Relaxed point defects in As5In6Te2K (P-4m2)

Each is one defect in a periodic cell, named by the atoms that it adds and removes. Nearby atoms may have rearranged, and its site needn't be the most stable one. Unless it was free, the lattice is the bulk crystal's, which may come from another functional.

One Te vacancy (As25In30K5Te9, charge +2), relaxed in r2SCAN:
69
Lattice="8.6793 -4.3396 0 4.3396 8.6793 0 4.3396 0 22.8954" pbc="T T T"
In 2.181 -0.004 1.468
In 6.512 0 1.489
In 10.842 0.002 1.47
In 6.509 4.342 1.474
In 10.85 4.339 1.473
As 6.524 -2.179 3.017
As 2.171 2.168 3.006
As 6.494 2.179 3.017
As 10.813 2.169 3.008
As 6.545 6.512 3.009
In 4.339 6.511 4.43
In 8.7 -2.169 4.497
In 4.32 2.17 4.5
In 8.646 2.208 4.521
In 8.712 6.474 4.52
As 4.419 -0.002 6.049
As 8.605 0.004 6.047
As 12.954 4.327 6.028
As 4.405 4.357 6.028
As 8.682 4.341 6.124
In 10.847 0.456 7.244
In 6.513 8.228 7.242
In 6.514 4.323 7.647
In 6.513 0.002 7.686
In 10.847 4.357 7.651
Te 6.769 -2.179 9.429
Te 10.808 2.112 9.423
Te 6.247 2.183 9.431
Te 6.548 6.569 9.42
K 8.677 4.332 11.589
K 4.398 -0.071 11.689
K 8.629 0.077 11.692
K 13.034 0.063 11.687
K 13.008 4.277 11.692
Te 10.852 -2.175 13.453
Te 6.519 6.502 13.549
Te 6.507 2.185 13.555
Te 10.842 2.171 13.552
Te 10.858 6.488 13.554
In 8.704 -2.171 15.307
In 4.321 2.165 15.308
In 8.673 2.175 15.346
In 13.021 2.165 15.335
In 8.689 6.498 15.342
As 4.334 0.002 16.819
As 8.686 -0.009 16.82
As 13.01 -0.011 16.821
As 8.679 4.338 16.846
As 13.029 4.344 16.818
In 6.509 -0.001 18.328
In 10.849 -0.002 18.343
In 6.5 4.334 18.341
In 10.861 4.343 18.338
In 15.19 4.337 18.341
As 6.51 2.164 19.85
As 10.853 2.172 19.848
As 15.185 2.166 19.849
As 10.852 6.514 19.847
As 10.851 -2.173 19.852
In 8.682 2.175 21.35
In 8.68 6.507 21.348
In 8.68 -2.167 21.354
In 13.02 -2.176 21.354
In 13.018 2.17 21.358
As 8.691 0.005 22.875
As 13.014 -0.004 22.876
As 8.677 4.344 22.879
As 13.018 4.342 22.876
As 8.682 8.672 22.879

One Te vacancy (As25In30K5Te9, charge -2), relaxed in r2SCAN:
69
Lattice="8.6793 -4.3396 0 4.3396 8.6793 0 4.3396 0 22.8954" pbc="T T T"
As 0.003 0 0.003
As 4.338 0.004 0.008
As 8.686 -0.001 0.008
As 4.334 4.338 0
As 8.675 4.339 0.002
In 2.166 0.005 1.573
In 6.511 -0.003 1.558
In 10.855 -0.009 1.575
In 6.504 4.338 1.557
In 10.847 4.342 1.556
As 6.502 -2.171 3.062
As 2.17 2.167 3.079
As 6.512 2.168 3.058
As 10.869 2.177 3.06
As 6.487 6.502 3.063
In 8.655 -2.183 4.64
In 8.699 2.131 4.607
In 4.363 2.177 4.643
In 8.657 6.545 4.613
In 4.338 6.51 4.665
As 8.795 -0.009 6.145
As 8.68 4.337 6.092
As 4.221 0.007 6.152
As 4.194 4.338 6.166
As 13.167 4.341 6.168
In 6.51 -0.002 7.456
In 10.92 4.299 7.543
In 6.44 4.376 7.542
In 10.796 -0.526 8.04
In 2.222 0.532 8.051
Te 6.723 -2.144 9.321
Te 6.296 2.139 9.32
Te 10.795 2.189 9.364
Te 6.575 6.489 9.356
K 8.685 4.34 11.149
K 4.383 -0.121 11.285
K 8.649 0.115 11.292
K 13 4.232 11.256
K 4.361 4.436 11.262
Te 10.853 -2.171 13.4
Te 6.526 2.182 13.486
Te 10.856 2.174 13.52
Te 6.512 6.501 13.519
Te 10.844 6.492 13.482
In 8.69 -2.17 15.224
In 4.337 2.171 15.226
In 8.684 2.181 15.283
In 13.024 2.17 15.292
In 8.686 6.503 15.28
As 4.335 0.012 16.778
As 8.685 -0.012 16.777
As 13.013 -0.017 16.788
As 8.682 4.343 16.814
As 13.03 4.358 16.788
In 6.51 -0.001 18.309
In 10.847 -0.007 18.322
In 6.502 4.334 18.33
In 10.863 4.347 18.329
In 15.192 4.348 18.326
As 10.846 -2.167 19.85
As 6.511 2.162 19.842
As 10.855 2.168 19.836
As 15.183 2.173 19.838
As 10.848 6.517 19.842
In 8.675 -2.164 21.395
In 13.021 -2.171 21.393
In 8.683 2.17 21.387
In 13.018 2.166 21.393
In 8.674 6.51 21.389

One Te vacancy (As25In30K5Te9, charge -1, atomic moments summing to 0.6 μB), relaxed in r2SCAN:
69
Lattice="8.6793 -4.3396 0 4.3396 8.6793 0 4.3396 0 22.8954" pbc="T T T"
As 0.002 -0.001 0.014
As 4.334 0.006 0.006
As 8.691 -0.005 0.007
As 4.334 4.338 0.009
In 6.511 -0.002 1.534
In 6.513 4.342 1.538
In 10.838 4.339 1.539
In 2.17 0.007 1.567
In 10.851 -0.013 1.569
As 6.475 -2.17 3.041
As 6.541 2.168 3.037
As 2.169 2.167 3.09
As 10.854 2.178 3.06
As 6.498 6.5 3.062
In 8.622 -2.184 4.591
In 8.696 2.148 4.613
In 4.396 2.178 4.591
In 4.335 6.509 4.623
In 8.656 6.528 4.616
As 4.275 0.024 6.119
As 8.74 -0.028 6.115
As 4.259 4.331 6.123
As 8.678 4.338 6.125
As 13.099 4.344 6.127
In 6.509 0.002 7.515
In 10.906 4.227 7.583
In 6.451 4.444 7.584
In 10.83 -0.569 7.808
In 2.186 0.57 7.816
Te 6.729 -2.193 9.336
Te 10.797 1.998 9.331
Te 6.285 2.19 9.344
Te 6.563 6.673 9.328
K 8.681 4.344 11.193
K 4.4 -0.098 11.404
K 8.623 0.085 11.409
K 12.969 4.209 11.373
K 4.398 4.463 11.369
Te 10.853 -2.167 13.399
Te 6.525 2.193 13.5
Te 10.848 2.171 13.524
Te 6.518 6.51 13.523
Te 10.847 6.484 13.498
In 8.698 -2.172 15.24
In 4.332 2.173 15.24
In 8.682 2.181 15.299
In 13.023 2.172 15.299
In 8.687 6.5 15.297
As 4.337 0.013 16.786
As 8.687 -0.012 16.785
As 13.014 -0.013 16.794
As 8.683 4.341 16.826
As 13.033 4.355 16.798
In 6.512 0 18.313
In 10.849 -0.004 18.327
In 6.502 4.335 18.335
In 10.864 4.347 18.336
In 15.197 4.347 18.332
As 6.512 2.162 19.846
As 10.854 2.168 19.845
As 15.188 2.172 19.846
As 10.846 6.518 19.848
As 10.853 -2.166 19.854
In 8.677 -2.161 21.385
In 13.025 -2.175 21.39
In 8.681 2.172 21.384
In 13.02 2.164 21.386
In 8.675 6.51 21.392
As 13.015 4.341 22.887

One As vacancy (As24In30K5Te10, charge +3), relaxed in r2SCAN:
69
Lattice="8.6793 -4.3396 0 4.3396 8.6793 0 4.3396 0 22.8954" pbc="T T T"
In 2.151 0.003 1.397
In 6.483 0.027 1.432
In 10.85 -0.008 1.385
In 6.536 4.313 1.435
In 10.869 4.332 1.394
As 6.458 -2.189 2.963
As 2.227 2.157 2.969
As 6.513 2.169 3.008
As 10.794 2.175 2.96
As 6.568 6.528 2.968
In 8.68 -1.761 4.194
In 4.341 6.098 4.186
In 8.666 2.132 4.522
In 4.362 2.208 4.523
In 8.686 6.513 4.537
As 4.427 0.016 6.01
As 8.639 4.327 6.009
As 8.702 0.003 6.102
As 4.351 4.34 6.098
In 6.543 0.033 7.61
In 10.87 0.002 7.593
In 6.52 4.317 7.6
In 2.755 0.006 7.957
In 10.303 4.341 7.965
Te 6.547 -2.123 9.406
Te 10.777 -2.138 9.402
Te 10.915 2.136 9.41
Te 6.514 2.178 9.382
Te 6.474 6.475 9.39
K 8.672 0.043 11.716
K 13.02 -0.033 11.713
K 13.014 4.338 11.667
K 4.345 0.004 11.756
K 8.658 4.333 11.751
Te 10.839 -2.169 13.55
Te 10.85 2.175 13.546
Te 6.499 6.51 13.544
Te 10.851 6.505 13.548
Te 6.503 2.169 13.565
In 8.675 -2.176 15.33
In 4.326 2.168 15.333
In 8.683 2.164 15.331
In 13.014 2.167 15.325
In 8.673 6.506 15.321
As 4.331 -0.006 16.819
As 8.67 -0.005 16.821
As 13.009 -0.001 16.821
As 8.676 4.339 16.817
As 13.013 4.333 16.82
In 6.5 -0.001 18.314
In 10.839 -0.003 18.313
In 6.504 4.338 18.305
In 10.845 4.336 18.313
In 15.182 4.332 18.314
As 10.842 -2.174 19.823
As 6.508 2.171 19.825
As 10.846 2.166 19.827
As 15.184 2.161 19.827
As 10.85 6.507 19.824
In 8.676 -2.173 21.311
In 13.012 -2.164 21.299
In 8.677 2.171 21.309
In 13.015 2.163 21.31
In 8.68 6.495 21.3
As 4.341 -0.004 22.817
As 8.67 -0.001 22.839
As 12.996 -0.005 22.847
As 8.702 4.337 22.849
As 13.026 4.336 22.839

One As vacancy (As24In30K5Te10, charge -3), relaxed in r2SCAN:
69
Lattice="8.6793 -4.3396 0 4.3396 8.6793 0 4.3396 0 22.8954" pbc="T T T"
As 4.351 0.024 0.002
As 8.669 4.311 0.003
As 8.719 0.011 0.062
As 4.301 4.325 0.063
As 13.018 4.336 0.077
In 2.221 0.035 1.609
In 6.519 0.019 1.574
In 6.5 4.315 1.574
In 10.797 4.299 1.61
In 10.849 -0.004 1.737
As 6.479 -2.162 3.015
As 6.535 6.496 3.013
As 6.509 2.166 3.113
As 2.055 2.125 3.216
As 10.962 2.207 3.215
In 8.677 6.507 4.573
In 4.306 2.173 4.664
In 8.713 2.159 4.661
In 8.428 -2.749 4.795
In 4.588 7.09 4.795
As 8.646 -0.19 5.985
As 4.372 4.526 5.983
As 4.144 -0.034 6.163
As 8.872 4.368 6.161
In 11.444 4.63 7.393
In 5.907 8.386 7.397
In 6.46 -0.028 7.518
In 10.849 0 7.494
In 6.555 4.364 7.518
Te 10.838 -2.257 9.192
Te 10.857 2.259 9.19
Te 6.508 2.167 9.311
Te 6.484 -2.093 9.465
Te 6.526 6.429 9.468
K 8.767 -0.006 11.144
K 12.928 0 11.144
K 4.3 0.042 11.198
K 8.711 4.302 11.203
K 13.027 4.341 11.229
Te 10.849 -2.164 13.496
Te 6.516 2.168 13.5
Te 10.856 2.171 13.498
Te 6.514 6.5 13.51
Te 10.851 6.52 13.512
In 8.677 -2.168 15.281
In 4.346 2.171 15.275
In 8.683 2.165 15.279
In 13.028 2.173 15.283
In 8.682 6.507 15.287
As 4.338 0.003 16.812
As 8.676 -0.001 16.819
As 13.015 0 16.81
As 8.684 4.333 16.814
As 13.025 4.343 16.817
In 6.51 4.338 18.346
In 6.503 -0.001 18.36
In 10.847 -0.005 18.353
In 10.855 4.342 18.354
In 15.193 4.344 18.36
As 10.86 -2.167 19.885
As 6.494 2.173 19.87
As 10.854 2.168 19.864
As 15.21 2.166 19.867
As 10.844 6.507 19.883
In 8.682 -2.171 21.429
In 13.034 2.146 21.407
In 8.673 2.191 21.406
In 13.022 -2.175 21.465
In 8.683 6.51 21.465

One As vacancy (As24In30K5Te10, charge +1), relaxed in r2SCAN:
69
Lattice="8.6793 -4.3396 0 4.3396 8.6793 0 4.3396 0 22.8954" pbc="T T T"
As 8.666 -0.017 0.009
As 4.315 4.309 0.041
As 8.692 4.336 0.026
As 4.339 8.668 0.009
As 4.356 -0.017 0.063
In 10.806 -0.057 1.543
In 2.153 0.027 1.531
In 6.511 4.307 1.509
In 10.868 4.349 1.536
In 6.543 -0.023 1.577
As 10.802 2.153 3.045
As 6.551 6.511 3.027
As 6.522 -2.21 3.128
As 2.118 2.134 3.145
As 6.51 2.164 3.069
In 4.346 6.107 4.33
In 4.346 2.119 4.58
In 8.656 2.166 4.608
In 8.67 6.488 4.623
In 8.642 -2.219 4.733
As 4.174 0.001 6.116
As 8.884 4.326 6.112
As 8.605 0.002 6.163
As 4.405 4.284 6.163
In 1.738 0.138 7.334
In 11.37 4.482 7.28
In 10.835 0.068 7.621
In 6.679 4.39 7.612
In 6.375 0.041 7.651
Te 10.945 2.364 9.173
Te 6.47 6.682 9.188
Te 6.496 -2.225 9.267
Te 10.794 -2.17 9.28
Te 6.512 2.23 9.401
K 4.31 0.025 11.445
K 8.668 -0.03 11.417
K 13.005 0.081 11.38
K 8.718 4.339 11.458
K 13.018 4.363 11.528
Te 10.865 -2.153 13.51
Te 6.512 2.175 13.512
Te 10.841 2.162 13.505
Te 6.517 6.504 13.501
Te 10.849 6.526 13.512
In 8.689 -2.167 15.29
In 4.351 2.168 15.297
In 8.673 2.164 15.298
In 13.02 2.157 15.285
In 8.681 6.507 15.297
As 4.338 -0.004 16.821
As 8.677 -0.005 16.824
As 13.026 -0.004 16.825
As 8.683 4.336 16.821
As 13.018 4.332 16.807
In 6.505 -0.012 18.344
In 10.851 -0.001 18.337
In 6.517 4.332 18.345
In 10.854 4.336 18.34
In 15.183 4.338 18.333
As 10.839 -2.172 19.865
As 6.521 2.156 19.875
As 10.851 2.166 19.873
As 15.187 2.166 19.868
As 10.845 6.499 19.881
In 8.677 -2.167 21.396
In 13.015 -2.184 21.367
In 8.689 2.143 21.401
In 13.022 2.167 21.386
In 8.668 6.483 21.394

One As vacancy (As24In30K5Te10, charge -1), relaxed in r2SCAN:
69
Lattice="8.6793 -4.3396 0 4.3396 8.6793 0 4.3396 0 22.8954" pbc="T T T"
As 13.022 4.337 0.033
As 4.326 0.012 0.059
As 8.754 0.022 0.092
As 4.266 4.316 0.092
As 8.694 4.325 0.06
In 6.539 0.007 1.543
In 6.482 4.332 1.543
In 2.15 0.062 1.61
In 10.871 4.279 1.607
In 10.851 -0.002 1.799
As 6.541 -2.182 3.023
As 6.474 6.521 3.023
As 6.508 2.169 3.055
As 1.98 2.106 3.304
As 11.035 2.234 3.3
In 8.677 6.508 4.458
In 4.323 2.125 4.577
In 8.693 2.214 4.573
In 8.358 -2.379 4.973
In 4.651 6.715 4.969
As 4.324 -0.053 6.048
As 8.695 4.39 6.047
As 8.634 0.031 6.078
As 4.382 4.307 6.082
In 11.152 4.715 7.108
In 6.203 8.298 7.102
In 10.846 0.002 7.534
In 6.472 0.036 7.605
In 6.547 4.303 7.603
Te 10.728 -2.42 8.975
Te 10.97 2.418 8.986
Te 6.498 -2.173 9.329
Te 6.516 6.511 9.326
Te 6.507 2.169 9.435
K 8.737 -0.059 11.249
K 12.968 0.062 11.246
K 4.289 0.003 11.282
K 8.732 4.34 11.289
K 13.026 4.338 11.335
Te 10.859 -2.17 13.488
Te 6.516 2.171 13.507
Te 10.845 2.166 13.49
Te 6.515 6.496 13.507
Te 10.849 6.525 13.503
In 8.681 -2.169 15.279
In 4.352 2.172 15.286
In 8.675 2.163 15.29
In 13.022 2.166 15.283
In 8.683 6.505 15.294
As 4.335 0 16.823
As 8.676 -0.007 16.825
As 13.011 0.001 16.822
As 8.689 4.333 16.823
As 13.025 4.34 16.816
In 6.511 4.339 18.348
In 6.501 -0.016 18.365
In 10.842 0.002 18.363
In 10.86 4.333 18.361
In 15.191 4.352 18.364
As 10.855 -2.154 19.904
As 6.506 2.166 19.874
As 10.851 2.168 19.899
As 15.195 2.17 19.874
As 10.846 6.49 19.902
In 8.681 -2.172 21.446
In 13.035 -2.154 21.444
In 8.667 2.172 21.426
In 13.035 2.165 21.427
In 8.667 6.49 21.445

One As vacancy (As24In30K5Te10, charge +2, atomic moments summing to 0.4 μB), loosely relaxed in r2SCAN:
69
Lattice="8.6793 -4.3396 0 4.3396 8.6793 0 4.3396 0 22.8954" pbc="T T T"
In 2.16 0.049 1.449
In 6.509 -0.002 1.464
In 10.834 -0.022 1.465
In 6.523 4.335 1.454
In 10.857 4.361 1.451
As 6.529 -2.181 3.011
As 2.13 2.162 3.042
As 6.501 2.174 2.986
As 10.802 2.187 2.983
As 6.549 6.552 2.976
In 4.341 6.243 4.296
In 8.648 2.103 4.497
In 4.333 2.218 4.47
In 8.703 6.501 4.483
In 8.65 -2.286 4.575
As 8.7 -0.051 6.026
As 4.443 0.024 5.967
As 8.633 4.32 5.97
As 4.357 4.337 6.086
In 10.837 0.026 7.543
In 6.578 0.047 7.563
In 6.534 4.331 7.587
In 10.515 4.378 7.735
In 2.703 0.045 7.853
Te 6.54 -2.13 9.341
Te 10.936 2.192 9.318
Te 6.459 6.523 9.344
Te 10.776 -2.116 9.366
Te 6.517 2.181 9.368
K 8.667 0.035 11.64
K 13.012 -0.02 11.624
K 8.666 4.325 11.612
K 13.004 4.336 11.599
K 4.34 0.003 11.675
Te 10.844 -2.162 13.558
Te 6.507 2.175 13.57
Te 10.844 2.173 13.561
Te 6.504 6.506 13.551
Te 10.852 6.505 13.551
In 8.676 -2.171 15.331
In 4.332 2.17 15.336
In 8.675 2.169 15.338
In 13.02 2.164 15.328
In 8.678 6.505 15.32
As 4.331 -0.005 16.824
As 8.671 -0.002 16.833
As 13.011 0 16.832
As 8.665 4.343 16.83
As 13.014 4.335 16.827
In 6.496 0.004 18.33
In 10.843 0.008 18.332
In 6.499 4.339 18.339
In 10.84 4.34 18.324
In 15.184 4.341 18.329
As 10.84 -2.165 19.84
As 10.841 2.176 19.847
As 15.183 2.172 19.844
As 10.839 6.509 19.836
As 6.503 2.17 19.852
In 8.665 -2.164 21.331
In 13.006 -2.169 21.34
In 8.674 2.167 21.35
In 13.013 2.175 21.339
In 8.673 6.499 21.339
As 8.675 -0.006 22.869
As 13.012 0.004 22.865
As 8.678 4.336 22.881
As 13.027 4.348 22.859
As 8.677 8.675 22.856

One As vacancy (As24In30K5Te10, charge -2, atomic moments summing to 0.6 μB), relaxed in r2SCAN:
69
Lattice="8.6793 -4.3396 0 4.3396 8.6793 0 4.3396 0 22.8954" pbc="T T T"
As 4.335 0.017 0.035
As 8.686 4.318 0.036
As 8.736 0.015 0.077
As 4.284 4.32 0.079
As 13.021 4.337 0.052
In 2.181 0.049 1.611
In 6.529 0.011 1.556
In 6.492 4.324 1.558
In 10.843 4.287 1.61
In 10.849 -0.004 1.772
As 6.507 -2.174 3.02
As 6.504 6.51 3.02
As 6.505 2.167 3.082
As 2.015 2.111 3.267
As 10.997 2.223 3.263
In 8.675 6.509 4.515
In 4.316 2.144 4.619
In 8.696 2.194 4.614
In 8.392 -2.556 4.899
In 4.617 6.903 4.899
As 8.638 -0.074 6.027
As 4.375 4.416 6.024
As 4.244 -0.044 6.109
As 8.767 4.381 6.107
In 11.266 4.681 7.242
In 6.08 8.343 7.244
In 10.846 0.004 7.503
In 6.474 0.007 7.565
In 6.537 4.331 7.564
Te 10.779 -2.334 9.081
Te 10.915 2.341 9.082
Te 6.483 -2.127 9.404
Te 6.513 2.167 9.377
Te 6.528 6.469 9.401
K 4.297 0.02 11.247
K 8.762 -0.022 11.18
K 12.94 0.03 11.184
K 8.72 4.325 11.249
K 13.028 4.345 11.288
Te 10.858 -2.168 13.489
Te 6.517 2.167 13.503
Te 10.852 2.164 13.489
Te 6.515 6.496 13.505
Te 10.853 6.521 13.505
In 8.683 -2.17 15.278
In 4.351 2.17 15.281
In 8.682 2.161 15.284
In 13.026 2.166 15.281
In 8.684 6.505 15.289
As 4.338 -0.001 16.817
As 8.677 -0.006 16.821
As 13.014 -0.001 16.817
As 8.689 4.332 16.816
As 13.027 4.339 16.814
In 6.513 4.337 18.346
In 6.503 -0.011 18.363
In 10.845 -0.002 18.359
In 10.859 4.335 18.356
In 15.193 4.348 18.362
As 10.856 -2.162 19.895
As 6.502 2.169 19.872
As 10.852 2.167 19.883
As 15.202 2.167 19.871
As 10.846 6.496 19.893
In 8.68 -2.173 21.441
In 8.669 2.181 21.418
In 13.034 2.156 21.418
In 13.028 -2.163 21.452
In 8.675 6.497 21.453

One In vacancy (As25In29K5Te10, charge -3), loosely relaxed in r2SCAN:
69
Lattice="8.6793 -4.3396 0 4.3396 8.6793 0 4.3396 0 22.8954" pbc="T T T"
In 2.275 -0.002 1.351
In 6.39 0.001 1.368
In 10.851 -0.001 1.445
In 6.63 4.339 1.363
In 10.744 4.346 1.353
As 6.509 2.171 2.947
As 6.507 -2.171 2.961
As 2.177 2.15 2.97
As 10.842 2.191 2.967
As 6.511 6.513 2.957
In 8.673 -2.175 4.457
In 4.349 2.187 4.464
In 8.67 2.156 4.46
In 4.345 6.521 4.454
In 8.678 6.51 4.459
As 4.344 0.007 6.02
As 8.683 -0.006 6.027
As 8.675 4.334 6.02
As 13.02 4.341 6.028
As 4.338 4.353 6.027
In 2.175 0.005 7.54
In 6.51 0 7.541
In 10.851 0.005 7.547
In 6.51 4.341 7.542
In 10.843 4.339 7.538
Te 6.503 -2.17 9.349
Te 6.507 6.512 9.35
Te 10.851 -2.166 9.353
Te 6.51 2.169 9.352
Te 10.845 2.175 9.356
K 4.336 -0.002 11.529
K 8.679 -0.001 11.528
K 13.017 -0.002 11.529
K 8.678 4.344 11.532
K 13.016 4.339 11.528
Te 10.854 -2.18 13.567
Te 6.524 2.173 13.57
Te 10.848 2.168 13.563
Te 6.496 6.504 13.573
Te 10.847 6.514 13.568
In 8.681 -2.176 15.402
In 4.353 2.162 15.392
In 8.693 2.151 15.41
In 13.004 2.179 15.411
In 8.668 6.511 15.393
As 4.339 -0.003 16.895
As 8.687 -0.01 16.905
As 12.995 -0.012 16.891
As 8.701 4.343 16.89
As 13.01 4.341 16.906
In 6.51 4.337 18.407
In 6.504 -0.117 18.478
In 10.853 -0.118 18.514
In 10.842 4.45 18.513
In 15.195 4.45 18.478
As 6.518 2.149 19.883
As 10.851 2.166 19.877
As 15.183 2.184 19.884
As 10.563 -2.184 20.114
As 11.136 6.516 20.111
In 12.927 -2.174 21.288
In 8.774 6.516 21.287
In 8.693 2.066 21.462
In 13.011 2.271 21.464
As 8.677 -0.296 22.639
As 13.024 4.635 22.636
As 4.339 0 22.87
As 13.003 0.003 22.868
As 8.697 4.336 22.865

One In vacancy (As25In29K5Te10, charge -2, atomic moments summing to 0.6 μB), relaxed in r2SCAN:
69
Lattice="8.6793 -4.3396 0 4.3396 8.6793 0 4.3396 0 22.8954" pbc="T T T"
In 2.285 0.009 1.381
In 6.383 0.004 1.384
In 6.638 4.338 1.384
In 10.737 4.333 1.381
In 10.85 0.002 1.476
As 6.503 -2.171 2.956
As 2.171 2.155 2.984
As 6.509 2.171 2.957
As 10.847 2.188 2.986
As 6.518 6.513 2.955
In 8.664 -2.178 4.468
In 4.35 2.187 4.473
In 8.668 2.155 4.474
In 4.358 6.519 4.467
In 8.68 6.51 4.468
As 4.343 0.007 6.021
As 8.678 -0.009 6.027
As 8.673 4.336 6.021
As 13.02 4.34 6.03
As 4.34 4.351 6.027
In 2.176 0.007 7.541
In 6.507 0.003 7.543
In 10.848 0.003 7.542
In 6.509 4.343 7.545
In 10.841 4.335 7.537
Te 6.504 -2.172 9.342
Te 10.843 2.169 9.35
Te 6.507 6.515 9.348
Te 10.85 -2.163 9.351
Te 6.513 2.172 9.352
K 4.338 -0.006 11.505
K 8.675 -0.009 11.501
K 13.02 -0.005 11.498
K 8.677 4.341 11.501
K 13.021 4.341 11.502
Te 10.857 -2.174 13.562
Te 6.518 2.172 13.561
Te 10.85 2.164 13.554
Te 6.504 6.5 13.564
Te 10.844 6.507 13.566
In 8.682 -2.173 15.387
In 4.353 2.162 15.385
In 8.689 2.163 15.387
In 13.008 2.173 15.388
In 8.668 6.508 15.387
As 4.34 -0.004 16.893
As 8.68 -0.002 16.894
As 12.999 -0.008 16.892
As 8.697 4.341 16.894
As 13.016 4.337 16.896
In 6.507 4.337 18.41
In 6.507 -0.092 18.466
In 10.838 -0.075 18.487
In 10.858 4.412 18.488
In 15.192 4.422 18.465
As 6.515 2.156 19.894
As 10.849 2.168 19.905
As 15.184 2.177 19.895
As 10.608 -2.178 20.056
As 11.095 6.512 20.06
In 12.937 -2.182 21.328
In 8.763 6.521 21.326
In 8.681 2.082 21.491
In 13.015 2.259 21.49
As 8.671 -0.283 22.642
As 13.03 4.624 22.641
As 4.341 -0.001 22.89
As 13.003 -0.011 22.881
As 8.697 4.352 22.881

One interstitial Te atom (As25In30K5Te11, charge -2), loosely relaxed in r2SCAN:
71
Lattice="8.6793 -4.3396 0 4.3396 8.6793 0 4.3396 0 22.8954" pbc="T T T"
As 4.255 4.251 0.02
As 8.532 4.41 0.018
In 6.598 7.56 0.764
Te 9.433 -3.221 1.357
In 6.6 -0.032 1.51
In 10.798 0.113 1.545
In 10.745 4.432 1.534
In 6.388 4.219 1.564
As 6.481 -2.114 3.141
As 6.551 2.086 3.097
As 10.857 2.28 3.065
As 6.561 6.363 3.141
As 2.172 2.436 3.249
In 4.363 6.581 4.544
In 4.406 2.181 4.62
In 8.713 2.23 4.601
In 8.678 6.547 4.641
In 8.654 -2.04 4.671
As 4.346 4.403 6.097
As 13.015 4.397 6.108
As 4.314 0.038 6.167
As 8.65 0.11 6.198
As 8.698 4.376 6.158
In 10.869 0.041 7.622
In 2.136 0.057 7.644
In 6.501 4.397 7.619
In 10.868 4.363 7.641
In 6.476 0.074 7.676
Te 6.522 -2.131 9.422
Te 10.845 -2.114 9.426
Te 10.878 2.198 9.43
Te 6.49 2.25 9.445
Te 6.521 6.558 9.418
K 4.353 0.033 11.471
K 8.681 0.044 11.493
K 13.021 0.053 11.486
K 8.703 4.378 11.454
K 13.039 4.371 11.488
Te 10.862 -2.15 13.505
Te 6.488 2.204 13.474
Te 10.859 2.199 13.496
Te 6.551 6.535 13.472
Te 10.876 6.521 13.512
In 8.706 -2.166 15.31
In 4.347 2.164 15.302
In 8.66 2.223 15.256
In 13.059 2.184 15.262
In 8.702 6.504 15.295
As 8.641 0.055 16.732
As 4.338 -0.012 16.784
As 13.021 0.019 16.752
As 8.642 4.346 16.801
As 13.058 4.328 16.786
In 10.811 0.081 18.226
In 6.505 -0.018 18.309
In 10.853 4.343 18.264
In 15.213 4.274 18.368
In 6.454 4.39 18.364
As 10.975 -2.089 19.647
As 6.558 2.148 19.819
As 10.884 2.207 19.803
As 10.98 6.484 19.765
As 15.373 2.144 19.926
In 8.89 -2.192 21.233
In 13.101 2.291 21.315
In 13.082 -2.124 21.368
In 8.72 2.124 21.351
In 9.152 6.556 21.708
As 16.24 4.289 22.052
As 8.868 -0.065 22.821
As 13.041 0.121 22.829

One interstitial Te atom (As25In30K5Te11, charge -1, atomic moments summing to 0.5 μB), loosely relaxed in r2SCAN:
71
Lattice="8.6793 -4.3396 0 4.3396 8.6793 0 4.3396 0 22.8954" pbc="T T T"
As 4.28 4.238 0.035
As 8.564 4.413 0.023
In 6.578 7.628 0.795
Te 9.504 -3.154 1.406
In 6.562 -0.041 1.516
In 10.801 0.151 1.541
In 6.424 4.185 1.56
In 10.775 4.451 1.557
As 6.49 -2.105 3.149
As 6.542 2.072 3.096
As 10.85 2.304 3.064
As 6.541 6.338 3.103
As 2.171 2.523 3.301
In 4.352 6.588 4.541
In 4.414 2.192 4.641
In 8.705 2.237 4.605
In 8.671 6.564 4.62
In 8.646 -2.014 4.714
As 4.344 4.416 6.098
As 8.676 4.394 6.138
As 13.013 4.4 6.1
As 4.299 0.04 6.157
As 8.641 0.135 6.217
In 2.126 0.054 7.649
In 10.868 0.05 7.633
In 6.495 4.404 7.628
In 10.854 4.377 7.626
In 6.457 0.077 7.682
Te 6.514 -2.13 9.415
Te 10.846 -2.114 9.419
Te 10.867 2.22 9.418
Te 6.476 2.254 9.441
Te 6.515 6.563 9.42
K 4.35 0.029 11.477
K 8.679 0.042 11.469
K 13.014 0.052 11.488
K 8.701 4.377 11.459
K 13.034 4.373 11.481
Te 10.86 -2.157 13.51
Te 6.497 2.196 13.481
Te 10.861 2.196 13.506
Te 6.547 6.53 13.482
Te 10.889 6.51 13.518
In 8.712 -2.176 15.316
In 4.349 2.162 15.292
In 8.665 2.196 15.259
In 13.057 2.186 15.267
In 8.708 6.491 15.281
As 4.354 -0.022 16.774
As 8.651 0.035 16.757
As 13.025 0.013 16.755
As 8.661 4.333 16.792
As 13.066 4.322 16.809
In 10.827 0.067 18.238
In 6.503 -0.024 18.309
In 10.855 4.316 18.272
In 6.474 4.353 18.325
In 15.245 4.271 18.352
As 10.987 -2.113 19.664
As 6.561 2.145 19.816
As 10.902 2.19 19.822
As 10.972 6.471 19.781
As 15.351 2.11 19.888
In 8.885 -2.228 21.211
In 8.719 2.123 21.34
In 13.11 2.294 21.333
In 13.1 -2.086 21.363
In 8.991 6.463 21.539
As 16.323 4.306 22.105
As 8.852 -0.099 22.771
As 13.023 0.135 22.842
